Relaxed surfaces of MnRhB2 (Amm2)

Miller indices refer to the conventional cell with roughly a = 3.0 Å, b = 3.2 Å, c = 7.8 Å. A slab's termination, or an adsorbate's site, needn't be the most stable one. Unless it was free, the lattice is the bulk crystal's, which may come from another functional.

A (111) slab (10 B, 5 Mn and 5 Rh atoms, net moment 12.8 μB), relaxed in RPBE with the first 8 atoms held:
20
Lattice="4.1728 0 0 1.1959 4.2619 0 0 0 23.6315" pbc="T T F"
Rh 1.914 1.676 9.909
B 3.086 3.646 10.08
B 2.835 0.246 11.425
Mn 3.944 2.234 11.577
Rh 1.914 3.931 12.036
B 1.89 1.639 12.207
B 2.835 2.502 13.552
Mn 2.748 0.228 13.704
Mn 0.979 1.986 7.319
B 5.254 4.241 7.316
Rh 3.126 3.693 7.808
B 3.13 1.379 7.852
B 4.013 2.234 9.3
Mn 5.125 4.239 9.507
Rh 0.72 1.876 14.077
B 1.909 3.89 14.398
B 1.684 0.513 15.847
Mn 2.793 2.434 15.791
Rh 4.964 4.155 16.194
B 0.682 1.922 16.327

A (111) slab (10 B, 5 Mn and 5 Rh atoms, net moment 12.9 μB), relaxed in RPBE with the first 10 atoms held:
20
Lattice="4.1728 0 0 1.1959 4.2619 0 0 0 23.6315" pbc="T T F"
Mn 0.979 1.986 6.069
B 5.254 4.241 6.066
B 3.13 1.379 6.602
Rh 3.126 3.693 6.558
B 4.013 2.234 8.05
Mn 5.125 4.239 8.257
Rh 1.914 1.676 8.659
B 3.086 3.646 8.83
B 2.835 0.246 10.175
Mn 3.944 2.234 10.327
B 1.911 1.647 10.932
Rh 1.921 3.954 10.852
B 2.846 2.46 12.315
Mn 2.759 0.159 12.534
Rh 0.733 1.817 12.817
B 1.907 3.832 13.188
B 1.69 0.459 14.635
Mn 2.803 2.378 14.552
Rh 4.974 4.099 14.99
B 0.693 1.871 15.088

A (111) slab (10 B, 5 Mn and 5 Rh atoms, net moment 12.8 μB), relaxed in RPBE with the first 10 atoms held:
20
Lattice="4.1728 0 0 1.1959 4.2619 0 0 0 23.6315" pbc="T T F"
B 0.682 1.922 6.055
Rh 4.964 4.155 6.187
B 1.684 0.513 6.535
Mn 2.793 2.434 6.59
B 1.909 3.89 7.984
Rh 0.72 1.876 8.305
Mn 2.748 0.228 8.678
B 2.835 2.502 8.83
B 1.89 1.639 10.175
Rh 1.914 3.931 10.345
Mn 3.93 2.236 10.837
B 2.828 0.236 10.97
B 3.052 3.65 12.348
Rh 1.9 1.66 12.482
Mn 5.11 4.227 12.889
B 3.996 2.225 13.101
B 3.119 1.366 14.545
Rh 3.116 3.68 14.6
Mn 0.968 1.973 15.076
B 5.243 4.228 15.083

A (111) slab with O added as an adsorbate (30 B, 15 Mn, 1 O and 15 Rh atoms, net moment 38.7 μB), relaxed in RPBE with the first 30 atoms held:
61
Lattice="5.3687 4.2619 0 -7.1496 4.2619 0 0 0 23.6315" pbc="T T F"
B 0.682 1.922 6.055
B -2.295 6.184 6.055
B 1.878 6.184 6.055
Rh -3.381 4.155 6.187
Rh 0.791 4.155 6.187
Rh 4.964 4.155 6.187
B -5.466 4.775 6.535
B -1.293 4.775 6.535
B 2.879 4.775 6.535
Mn -1.38 2.434 6.59
Mn 2.793 2.434 6.59
Mn -0.184 6.696 6.59
B -6.436 3.89 7.984
B -2.263 3.89 7.984
B 1.909 3.89 7.984
Rh 0.72 1.876 8.305
Rh -2.256 6.138 8.305
Rh 1.916 6.138 8.305
Mn -4.402 4.49 8.678
Mn -0.229 4.49 8.678
Mn 3.944 4.49 8.678
B -1.337 2.502 8.83
B 2.835 2.502 8.83
B -0.141 6.764 8.83
B -2.283 1.639 10.175
B 1.89 1.639 10.175
B -1.087 5.901 10.175
Rh -6.432 3.931 10.345
Rh -2.259 3.931 10.345
Rh 1.914 3.931 10.345
Mn -0.246 2.232 10.837
Mn -3.22 6.496 10.835
Mn 0.95 6.495 10.845
B -4.322 4.499 10.968
B -0.154 4.499 10.966
B 4.025 4.498 10.968
B -5.293 3.642 12.339
B -1.131 3.641 12.342
B 3.056 3.641 12.32
Rh -2.279 1.649 12.493
Rh 1.891 1.657 12.484
Rh -1.095 5.917 12.488
Mn -3.248 4.223 12.897
Mn 0.923 4.22 12.864
Mn 5.116 4.223 12.914
B -0.189 2.222 13.109
B -3.145 6.488 13.085
B 1.015 6.476 13.092
B -4.031 5.64 14.524
B 0.161 5.601 14.487
B -1.057 1.414 14.558
Rh -5.185 3.659 14.586
Rh -1.077 3.713 14.588
Rh 3.089 3.67 14.55
Mn 0.979 2.056 15.032
Mn -3.19 1.961 15.091
B -3.099 4.237 15.08
B 1.064 4.237 15.087
Mn -1.999 6.221 15.14
B 5.076 4.346 15.346
O -1.468 7.862 16.299

A (111) slab (30 B, 15 Mn and 15 Rh atoms, net moment 38.2 μB), relaxed in RPBE with the first 30 atoms held:
60
Lattice="5.3687 4.2619 0 -7.1496 4.2619 0 0 0 23.6315" pbc="T T F"
B 0.682 1.922 6.055
B -2.295 6.184 6.055
B 1.878 6.184 6.055
Rh -3.381 4.155 6.187
Rh 0.791 4.155 6.187
Rh 4.964 4.155 6.187
B -5.466 4.775 6.535
B -1.293 4.775 6.535
B 2.879 4.775 6.535
Mn -1.38 2.434 6.59
Mn 2.793 2.434 6.59
Mn -0.184 6.696 6.59
B -6.436 3.89 7.984
B -2.263 3.89 7.984
B 1.909 3.89 7.984
Rh 0.72 1.876 8.305
Rh -2.256 6.138 8.305
Rh 1.916 6.138 8.305
Mn -4.402 4.49 8.678
Mn -0.229 4.49 8.678
Mn 3.944 4.49 8.678
B -1.337 2.502 8.83
B 2.835 2.502 8.83
B -0.141 6.764 8.83
B -2.283 1.639 10.175
B 1.89 1.639 10.175
B -1.087 5.901 10.175
Rh -6.432 3.931 10.345
Rh -2.259 3.931 10.345
Rh 1.914 3.931 10.345
Mn -0.243 2.236 10.839
Mn -3.22 6.498 10.84
Mn 0.952 6.497 10.839
B -4.322 4.497 10.969
B -0.149 4.498 10.971
B 4.022 4.497 10.971
B -5.293 3.649 12.348
B -1.122 3.65 12.35
B 3.05 3.65 12.349
Rh -2.273 1.661 12.484
Rh 1.897 1.657 12.482
Rh -1.079 5.922 12.486
Mn -3.238 4.228 12.89
Mn 0.937 4.226 12.89
Mn 5.108 4.228 12.892
B -0.177 2.225 13.102
B -3.155 6.487 13.103
B 1.02 6.486 13.102
B -1.058 1.368 14.549
B -4.035 5.629 14.545
B 0.141 5.628 14.547
Rh -5.233 3.68 14.601
Rh -1.059 3.684 14.6
Rh 3.114 3.682 14.602
Mn -3.207 1.974 15.078
Mn 0.966 1.975 15.076
B -3.106 4.228 15.084
B 1.068 4.229 15.086
B 5.241 4.232 15.082
Mn -2.011 6.237 15.079
